Relaxed structures: Fm-3m LaBi(100) on P63/mmc InGaO3(10-12)

4 cells of LaBi(100) on 2 of InGaO3(10-12), with [001] along [1-210]; the film is strained by +0.5% and +0.2% in the plane and +0.1% along its normal. The learned potential PET-MAD placed the film on the substrate, for up to three pairs of terminations. DFT then relaxed up to 6 Å on each side of the interface, with the rest of the substrate held and the rest of the film rigid, and the same atoms of each slab alone.

The interface (16 Bi, 28 Ga, 28 In, 16 La and 84 O atoms), relaxed in r2SCAN+rVV10:
172
Lattice="6.643 0 0 0 13.3323 0 0 0 43.2" pbc="T T F"
O 1.644 6.358 6.68
O 4.965 6.358 6.68
O 1.664 2.352 6.965
O 4.986 2.352 6.965
O 3.318 10.963 7.452
O 6.639 10.963 7.452
Ga 0.003 2.117 7.626
Ga 3.325 2.117 7.626
In 3.307 5.934 7.723
In 6.628 5.934 7.723
In 1.659 12.188 8.104
In 4.98 12.188 8.104
O -0.001 0.28 8.278
O 3.321 0.28 8.278
Ga 0 9.484 8.572
Ga 3.322 9.484 8.572
O 3.319 7.758 9.146
O 6.641 7.758 9.146
O 1.665 5.364 9.244
O 4.987 5.364 9.244
O 0.001 3.117 9.266
O 3.323 3.117 9.266
O 1.662 10.02 9.329
O 4.983 10.02 9.329
Ga 1.662 3.62 10.066
Ga 4.984 3.62 10.066
O 1.662 12.451 10.253
O 4.983 12.451 10.253
In 0.001 0.505 10.546
In 3.322 0.505 10.546
In 1.659 7.049 10.516
In 4.981 7.049 10.516
O 1.663 1.823 10.955
O 4.984 1.823 10.955
Ga 1.661 10.677 11.108
Ga 4.983 10.677 11.108
O 1.66 4.423 11.843
O 4.982 4.423 11.843
O 0 6.609 11.838
O 3.321 6.609 11.838
O 1.661 8.874 11.802
O 4.982 8.874 11.802
O 0.001 11.049 11.901
O 3.322 11.049 11.901
O 0 0.339 12.732
O 3.322 0.339 12.732
Ga 0 4.827 12.711
Ga 3.322 4.827 12.711
In 1.661 1.701 13.143
In 4.982 1.701 13.143
In 0 8.367 13.143
In 3.322 8.367 13.143
O 0 3.063 13.555
O 3.322 3.063 13.555
Ga 0 11.907 13.576
Ga 3.322 11.907 13.576
O 0 5.655 14.441
O 3.322 5.655 14.441
O 0 10.143 14.419
O 3.322 10.143 14.419
O 1.661 12.321 14.441
O 4.982 12.321 14.441
O 1.661 7.832 14.462
O 4.982 7.832 14.462
O 1.661 1.58 15.327
O 4.982 1.58 15.327
Ga 1.661 6.069 15.306
Ga 4.982 6.069 15.306
In 0 2.942 15.738
In 3.322 2.942 15.738
In 1.661 9.608 15.738
In 4.982 9.608 15.738
O 1.661 4.305 16.149
O 4.982 4.305 16.149
Ga 1.661 13.148 16.171
Ga 4.982 13.148 16.171
O 0 0.23 17.036
O 3.322 0.23 17.036
O 1.661 6.896 17.036
O 4.982 6.896 17.036
O 1.661 11.385 17.014
O 4.982 11.385 17.014
O 0 9.074 17.057
O 3.322 9.074 17.057
O 0 2.821 17.922
O 3.322 2.821 17.922
Ga 0 7.31 17.901
Ga 3.322 7.31 17.901
In 1.661 4.184 18.333
In 4.982 4.184 18.333
In 0 10.85 18.333
In 3.322 10.85 18.333
O 0 5.546 18.744
O 3.322 5.546 18.744
Ga 0 1.057 18.766
Ga 3.322 1.057 18.766
O 1.661 1.466 19.647
O 4.982 1.464 19.627
O 0.025 8.136 19.605
O 3.297 8.136 19.605
O 4.982 10.336 19.624
O 0.024 12.62 19.631
O 3.298 12.62 19.631
O 1.661 10.321 19.703
Ga 4.982 8.548 20.364
O 1.661 4.088 20.535
Ga 1.661 8.532 20.488
O 4.982 4.059 20.569
In 0.019 5.459 20.918
In 3.303 5.46 20.918
In 4.982 12.137 20.905
In 1.661 12.092 20.964
O 4.983 6.793 21.222
Ga 1.66 2.292 21.361
Ga 4.982 2.268 21.398
O 1.661 6.825 21.429
O 4.982 9.291 22.08
O 4.982 0.502 22.171
O 0.037 2.674 22.243
O 3.284 2.673 22.243
O 1.661 0.504 22.252
O 1.661 9.308 22.254
O 3.384 11.517 22.314
O 6.581 11.517 22.314
Ga 3.366 9.784 22.968
Ga 6.599 9.783 22.968
O 3.375 5.503 23.131
O 6.59 5.503 23.131
In 4.982 6.911 23.362
In 0.042 13.311 23.611
In 3.28 13.313 23.611
Ga 3.36 3.753 23.796
Ga 6.605 3.753 23.796
In 1.661 6.983 23.75
O 3.506 8.307 24.095
O 6.458 8.307 24.096
O 4.982 3.065 24.37
O 1.662 12.113 24.465
O 1.661 3.878 24.551
O 4.983 0.171 24.779
La 4.984 8.285 26.442
Bi 1.662 1.423 26.538
La 4.983 1.645 26.514
La 1.663 11.431 26.584
Bi 4.984 5.088 26.668
Bi 1.663 7.989 26.706
Bi 4.985 11.404 26.683
La 1.662 4.774 26.795
La 1.663 1.501 29.92
Bi 4.985 1.557 29.948
Bi 4.985 8.216 29.928
La 4.985 11.54 29.94
Bi 1.663 4.842 30.04
La 4.985 4.888 29.968
La 1.663 8.197 29.989
Bi 1.663 11.513 29.987
Bi 1.662 1.536 33.236
Bi 4.984 4.869 33.236
Bi 1.662 8.202 33.236
Bi 4.984 11.535 33.236
La 4.986 1.536 33.298
La 1.664 4.869 33.298
La 4.986 8.202 33.298
La 1.664 11.535 33.298
La 1.663 1.54 36.442
La 4.984 4.873 36.442
La 1.663 8.206 36.442
La 4.984 11.539 36.442
Bi 4.986 1.54 36.584
Bi 1.665 4.873 36.584
Bi 4.986 8.206 36.584
Bi 1.665 11.539 36.584

The strained slab of Fm-3m LaBi(100) alone (16 Bi and 16 La atoms), relaxed in r2SCAN+rVV10:
32
Lattice="6.643 0 0 0 13.3323 0 0 0 23.04" pbc="T T F"
Bi 1.666 1.704 6.518
Bi 4.988 5.037 6.518
Bi 1.666 8.37 6.518
Bi 4.988 11.703 6.518
La 4.988 1.704 6.676
La 1.666 5.037 6.676
La 4.988 8.37 6.676
La 1.666 11.703 6.676
La 1.667 1.699 9.85
La 4.988 5.032 9.85
La 1.667 8.366 9.85
La 4.988 11.698 9.85
Bi 4.988 1.699 9.911
Bi 1.667 5.032 9.911
Bi 4.988 8.365 9.911
Bi 1.667 11.698 9.911
Bi 1.666 1.69 13.159
La 4.989 1.69 13.221
La 1.668 5.024 13.221
Bi 4.988 5.023 13.159
Bi 1.666 8.356 13.159
La 4.989 8.357 13.221
La 1.668 11.69 13.221
Bi 4.988 11.689 13.159
La 1.667 1.695 16.364
La 4.988 5.028 16.364
La 1.667 8.361 16.364
La 4.988 11.694 16.364
Bi 4.99 1.695 16.507
Bi 1.669 5.028 16.507
Bi 4.99 8.361 16.507
Bi 1.669 11.694 16.507
